Relaxed surfaces of K2C2O5H2 (C2/c)

Miller indices refer to the conventional cell with roughly a = 9.2 Å, b = 6.2 Å, c = 10.6 Å, beta = 110.7°. A slab's termination, or an adsorbate's site, needn't be the most stable one. Unless it was free, the lattice is the bulk crystal's, which may come from another functional.

A (100) slab (12 C, 12 H, 12 K and 30 O atoms), relaxed in r2SCAN with the first 22 atoms held:
66
Lattice="6.3201 0 0 0 10.511 0 0 0 27.4551" pbc="T T F"
O 1.477 4.353 11.972
O 4.843 9.609 11.972
K 4.174 4.759 12.139
K 2.146 10.014 12.139
O 3.071 2.231 12.551
O 3.25 7.487 12.551
C 1.11 3.612 12.924
C 5.21 8.868 12.924
C 2.05 2.393 13.256
C 4.27 7.648 13.256
O 0.089 3.774 13.63
O 6.231 9.029 13.63
K 5.307 1.247 14.041
K 1.014 6.502 14.041
O 1.683 1.652 14.208
O 4.637 6.907 14.208
H 2.635 0.35 14.89
H 3.685 5.605 14.89
O 3.089 4.879 15.186
O 3.231 10.135 15.186
H 3.685 4.154 15.483
H 2.635 9.409 15.483
O 1.594 0.789 7.941
O 4.726 6.044 7.941
K 5.287 1.025 8.076
K 1.033 6.281 8.076
O 6.319 3.847 8.43
O 0.001 9.102 8.43
C 4.311 5.192 8.753
C 2.009 10.447 8.753
C 5.245 3.956 9.058
C 1.075 9.211 9.058
O 3.219 5.238 9.385
O 3.101 10.494 9.385
K 2.133 2.748 9.867
O 4.819 3.135 9.925
K 4.187 8.003 9.867
O 1.501 8.39 9.925
H 5.774 1.881 10.741
H 0.546 7.136 10.741
O 0.042 1.171 11.083
O 6.278 6.426 11.083
H 5.768 0.429 11.341
H 0.552 5.684 11.341
O 4.601 2.866 16.169
O 1.719 8.122 16.169
K 0.948 3.279 16.316
K 5.372 8.534 16.316
O 6.143 0.754 16.851
O 0.177 6.009 16.851
C 4.164 2.127 17.098
C 2.156 7.383 17.098
C 5.086 0.924 17.507
C 1.234 6.18 17.507
O 3.087 2.285 17.709
O 3.233 7.541 17.709
K 4.217 5.024 18.088
K 2.103 10.28 18.088
O 4.68 0.2 18.453
O 1.64 5.456 18.453
H 0.622 4.257 18.942
H 5.698 9.512 18.942
O 6.231 3.57 19.072
O 0.089 8.826 19.072
H 0.231 2.966 19.743
H 6.089 8.222 19.743
